Relaxed structures: NaInP

One point defect at a time was put into NaInP: Na vacancy; P vacancy; P interstitial. The perfect cell has 36 atoms. Its lattice was held, and the atoms relaxed.

A neutral Na vacancy in NaInP (C2/m), 36-atom cell, relaxed in r2SCAN:
35
Lattice="3.7084 6.1782 7.1367 3.7084 -6.1782 7.1367 10.2905 0 0.0071" pbc="T T T"
In 3.762 0 0.426
P 7.924 0 1.703
Na 5.927 -2.09 2.486
Na 5.927 2.09 2.486
Na 2.868 -1.97 4.571
Na 8.195 0 4.576
Na 2.868 1.97 4.571
P 11.087 -4.104 5.397
P 5.905 -2.057 5.388
P 11.155 0 5.382
P 5.905 2.057 5.388
P 11.087 4.104 5.397
In 10.23 -2.02 6.7
In 5.043 0 6.728
In 10.23 2.02 6.7
In 5.031 -4.109 6.759
In 5.031 4.109 6.759
In 7.558 -2.022 7.536
In 7.558 2.022 7.536
In 12.649 -4.138 7.637
In 12.672 0 7.615
In 12.649 4.138 7.637
P 6.712 -4.072 8.842
P 6.712 4.072 8.842
P 11.775 -2.06 8.947
P 6.666 0 8.909
P 11.775 2.06 8.947
Na 14.796 -2.113 9.621
Na 9.638 0 9.633
Na 14.796 2.113 9.621
Na 11.75 -2.068 11.849
Na 6.602 0 11.814
Na 11.75 2.068 11.849
P 9.557 0 12.547
In 13.859 0 13.789

A neutral Na vacancy in NaInP (C2/m), 36-atom cell, relaxed in PBEsol:
35
Lattice="3.6806 6.1394 7.1075 3.6806 -6.1394 7.1075 10.227 0 0" pbc="T T T"
In 3.732 0 0.423
P 7.89 0 1.695
Na 5.885 -2.078 2.459
Na 5.885 2.078 2.459
Na 2.864 -1.965 4.565
Na 8.148 0 4.559
Na 2.864 1.965 4.565
P 11.085 0 5.337
P 11.004 -4.078 5.367
P 5.872 -2.042 5.353
P 5.872 2.042 5.353
P 11.004 4.078 5.367
In 4.997 -4.077 6.727
In 10.163 -2 6.675
In 5.01 0 6.702
In 10.163 2 6.675
In 4.997 4.077 6.727
In 7.505 -2.006 7.502
In 7.505 2.006 7.502
In 12.564 -4.107 7.587
In 12.588 0 7.569
In 12.564 4.107 7.587
P 6.656 -4.043 8.812
P 6.656 4.043 8.812
P 11.702 -2.046 8.913
P 6.611 0 8.884
P 11.702 2.046 8.913
Na 14.686 -2.097 9.571
Na 9.564 0 9.583
Na 14.686 2.097 9.571
Na 11.677 -2.054 11.805
Na 6.553 0 11.779
Na 11.677 2.054 11.805
P 9.489 0 12.487
In 13.761 0 13.741

A neutral Na vacancy in NaInP (C2/m), 36-atom cell, relaxed in r2SCAN+rVV10:
35
Lattice="3.682 6.1434 7.0973 3.682 -6.1434 7.0973 10.2398 0 -0.0047" pbc="T T T"
In 3.743 0 0.428
P 7.888 0 1.701
Na 5.892 -2.081 2.455
Na 5.892 2.081 2.455
Na 2.863 -1.968 4.561
Na 8.143 0 4.556
Na 2.863 1.968 4.561
P 11.025 -4.082 5.347
P 5.873 -2.047 5.339
P 11.092 0 5.311
P 5.873 2.047 5.339
P 11.025 4.082 5.347
In 10.171 -2.004 6.647
In 10.171 2.004 6.647
In 4.998 -4.085 6.716
In 5.01 0 6.682
In 4.998 4.085 6.716
In 7.513 -2.01 7.495
In 7.513 2.01 7.495
In 12.58 -4.113 7.59
In 12.601 0 7.556
In 12.58 4.113 7.59
P 6.663 -4.049 8.807
P 6.663 4.049 8.807
P 11.706 -2.045 8.899
P 6.615 0 8.872
P 11.706 2.045 8.899
Na 14.706 -2.099 9.551
Na 9.575 0 9.566
Na 14.706 2.099 9.551
Na 11.684 -2.055 11.784
Na 6.558 0 11.758
Na 11.684 2.055 11.784
P 9.499 0 12.461
In 13.774 0 13.707

A neutral P vacancy in NaInP (C2/m), 36-atom cell, relaxed in r2SCAN:
35
Lattice="3.7084 6.1782 7.1367 3.7084 -6.1782 7.1367 10.2905 0 0.0071" pbc="T T T"
In 3.836 0 0.474
P 8.11 0 1.816
Na 5.955 -2.106 2.444
Na 11.068 0 2.409
Na 5.955 2.106 2.444
Na 3.008 -2.238 4.69
Na 7.931 0 4.698
Na 3.008 2.238 4.69
P 11.067 -4.101 5.391
P 5.93 -2.087 5.377
P 5.93 2.087 5.377
P 11.067 4.101 5.391
In 10.271 -1.85 6.578
In 4.999 0 6.622
In 10.271 1.85 6.578
In 5.035 -4.12 6.747
In 5.035 4.12 6.747
In 12.574 0 7.484
In 12.636 -4.089 7.596
In 7.561 -2.039 7.59
In 7.561 2.039 7.59
In 12.636 4.089 7.596
P 6.643 -4.128 8.943
P 11.779 -2.026 8.929
P 6.52 0 8.864
P 11.779 2.026 8.929
P 6.643 4.128 8.943
Na 14.753 -2.043 9.623
Na 9.646 0 9.626
Na 14.753 2.043 9.623
Na 11.787 -2.066 11.841
Na 6.587 0 11.795
Na 11.787 2.066 11.841
P 9.624 0 12.547
In 13.92 0 13.851

A neutral P vacancy in NaInP (C2/m), 36-atom cell, relaxed in PBEsol:
35
Lattice="3.6806 6.1394 7.1075 3.6806 -6.1394 7.1075 10.227 0 0" pbc="T T T"
In 3.812 0 0.454
P 8.055 0 1.797
Na 5.909 -2.09 2.419
Na 10.99 0 2.395
Na 5.909 2.09 2.419
Na 2.984 -2.199 4.676
Na 7.903 0 4.67
Na 2.984 2.199 4.676
P 5.896 -2.075 5.344
P 5.896 2.075 5.344
P 10.987 -4.054 5.356
P 10.987 4.054 5.356
In 10.201 -1.815 6.557
In 4.981 0 6.598
In 10.201 1.815 6.557
In 4.999 -4.09 6.722
In 4.999 4.09 6.722
In 12.516 0 7.465
In 12.547 -4.056 7.551
In 7.507 -2.024 7.554
In 7.507 2.024 7.554
In 12.547 4.056 7.551
P 6.473 0 8.84
P 6.603 -4.104 8.907
P 11.697 -2.008 8.896
P 11.697 2.008 8.896
P 6.603 4.104 8.907
Na 14.651 -2.039 9.572
Na 9.557 0 9.581
Na 14.651 2.039 9.572
Na 11.714 -2.052 11.798
Na 6.541 0 11.76
Na 11.714 2.052 11.798
P 9.546 0 12.487
In 13.83 0 13.783

A neutral P vacancy in NaInP (C2/m), 36-atom cell, relaxed in r2SCAN+rVV10:
35
Lattice="3.682 6.1434 7.0973 3.682 -6.1434 7.0973 10.2398 0 -0.0047" pbc="T T T"
In 3.815 0 0.473
P 8.065 0 1.813
Na 5.919 -2.091 2.419
Na 11.008 0 2.412
Na 5.919 2.091 2.419
Na 2.987 -2.218 4.675
Na 7.904 0 4.678
Na 2.987 2.218 4.675
P 11.005 -4.078 5.337
P 5.9 -2.079 5.331
P 5.9 2.079 5.331
P 11.005 4.078 5.337
In 10.209 -1.835 6.525
In 10.209 1.835 6.525
In 4.97 0 6.576
In 5.001 -4.098 6.705
In 5.001 4.098 6.705
In 12.507 0 7.427
In 12.564 -4.068 7.547
In 7.519 -2.03 7.546
In 7.519 2.03 7.546
In 12.564 4.068 7.547
P 6.482 0 8.822
P 6.599 -4.104 8.905
P 11.707 -2.012 8.876
P 11.707 2.012 8.876
P 6.599 4.104 8.905
Na 14.666 -2.032 9.549
Na 14.666 2.032 9.549
Na 9.574 0 9.557
Na 6.551 0 11.735
Na 11.72 -2.051 11.772
Na 11.72 2.051 11.772
P 9.565 0 12.46
In 13.831 0 13.765

A neutral P interstitial in NaInP (C2/m), 36-atom cell, relaxed in r2SCAN:
37
Lattice="3.7084 6.1782 7.1367 3.7084 -6.1782 7.1367 10.2905 0 0.0071" pbc="T T T"
In 3.762 -0.001 0.574
P 8.002 -0.05 1.77
Na 5.926 -2.115 2.473
Na 11.028 -0.054 2.506
Na 5.857 2.027 2.483
Na 3.057 1.569 4.615
Na 8.013 -0.036 4.687
Na 2.849 -2.115 4.76
P 12.518 4.063 5.316
P 10.964 -4.169 5.391
P 5.88 -2.115 5.387
P 10.964 -0.061 5.391
P 10.366 4.063 5.379
P 5.945 2.004 5.456
In 5 -4.163 6.739
In 10.097 -2.115 6.727
In 5 -0.068 6.739
In 10.087 1.949 6.788
In 5.115 4.063 6.784
In 12.605 -4.183 7.565
In 7.444 -2.115 7.63
In 12.605 -0.047 7.565
In 7.471 1.949 7.711
In 12.817 4.063 7.842
P 11.713 -2.115 8.866
P 11.71 1.998 8.907
P 6.485 -4.147 8.957
P 6.485 -0.083 8.957
P 6.696 4.063 9.007
Na 9.566 -0.079 9.619
Na 14.736 2.002 9.643
Na 14.752 -2.115 9.76
Na 11.466 -2.115 11.675
Na 6.766 0.379 11.751
Na 11.721 1.984 11.824
P 9.654 -0.056 12.592
In 13.795 0 13.925

A neutral P interstitial in NaInP (C2/m), 36-atom cell, relaxed in PBEsol:
37
Lattice="3.6806 6.1394 7.1075 3.6806 -6.1394 7.1075 10.227 0 0" pbc="T T T"
In 3.733 0.003 0.565
P 7.951 -0.046 1.766
Na 5.879 -2.102 2.448
Na 10.958 -0.066 2.478
Na 5.806 2.016 2.464
Na 3.042 1.54 4.604
Na 2.835 -2.102 4.748
Na 7.967 -0.032 4.672
P 10.312 4.038 5.347
P 12.465 4.038 5.282
P 10.894 -4.141 5.354
P 5.839 -2.102 5.353
P 10.894 -0.062 5.354
P 5.901 1.988 5.424
In 4.969 -4.132 6.719
In 10.032 -2.102 6.698
In 4.969 -0.071 6.719
In 10.023 1.935 6.758
In 5.073 4.038 6.752
In 12.52 -4.154 7.524
In 12.52 -0.05 7.524
In 7.392 -2.102 7.591
In 7.414 1.933 7.672
In 12.724 4.038 7.806
P 11.634 -2.102 8.838
P 6.44 -4.115 8.932
P 6.44 -0.089 8.932
P 11.631 1.982 8.874
P 6.645 4.038 8.971
Na 9.487 -0.08 9.572
Na 14.639 2.002 9.585
Na 14.632 -2.102 9.7
Na 11.391 -2.102 11.635
Na 6.722 0.396 11.711
Na 11.648 1.968 11.779
P 9.581 -0.052 12.532
In 13.704 0.001 13.865

A neutral P interstitial in NaInP (C2/m), 36-atom cell, relaxed in r2SCAN+rVV10:
37
Lattice="3.682 6.1434 7.0973 3.682 -6.1434 7.0973 10.2398 0 -0.0047" pbc="T T T"
In 3.744 -0.001 0.572
P 7.96 -0.047 1.766
Na 5.893 -2.103 2.448
Na 10.967 -0.049 2.475
Na 5.824 2.016 2.46
Na 3.045 1.546 4.59
Na 2.83 -2.103 4.74
Na 7.971 -0.038 4.66
P 10.906 -4.146 5.339
P 5.848 -2.103 5.34
P 10.906 -0.06 5.339
P 10.305 4.04 5.331
P 12.462 4.04 5.27
P 5.91 1.989 5.409
In 4.969 -4.137 6.698
In 10.04 -2.103 6.677
In 4.969 -0.07 6.698
In 10.025 1.935 6.742
In 5.076 4.04 6.74
In 12.536 -4.159 7.514
In 12.536 -0.047 7.514
In 7.401 -2.103 7.589
In 7.426 1.938 7.67
In 12.746 4.04 7.798
P 11.645 -2.103 8.818
P 6.44 -4.119 8.918
P 6.44 -0.087 8.918
P 11.642 1.984 8.863
P 6.649 4.04 8.968
Na 9.506 -0.079 9.557
Na 14.649 1.986 9.572
Na 14.663 -2.103 9.689
Na 11.39 -2.103 11.607
Na 6.727 0.391 11.687
Na 11.653 1.975 11.758
P 9.592 -0.052 12.507
In 13.707 0.002 13.839
